Relaxed crystal structures

(CH6N3)(BF4) (R3m), relaxed in r2SCAN+rVV10:
{"group": "R3m", "cell": {"a": 7.355, "c": 8.255}, "sites": [["C", "3a", 0, 0, 0], ["H", "18c", 0.0275, 0.2904, 1.0033], ["B", "3a", 0, 0, 0.5862], ["N", "9b", 0.1044, 0.8956, 0.9992], ["F", "3a", 0, 0, 0.4185], ["F", "9b", 0.2297, 0.7703, 0.3123]]}

B4C (R-3m), relaxed in r2SCAN+rVV10:
{"group": "R-3m", "cell": {"a": 7.445, "c": 15.327}, "sites": [["B", "18h", 0.4507, 0.5493, 0.0355], ["B", "18h", 0.4575, 0.5425, 0.1457], ["C", "6c", 0, 0, 0.3575], ["C", "3b", 0, 0, 0.5]]}

B4C (R-3m), relaxed in r2SCAN+rVV10:
{"group": "R-3m", "cell": {"a": 5.628, "c": 12.066}, "sites": [["B", "18h", 0.4413, 0.5587, 0.0527], ["B", "18h", 0.5008, 0.4992, 0.1929], ["C", "6c", 0, 0, 0.1099], ["C", "3a", 0, 0, 0]]}
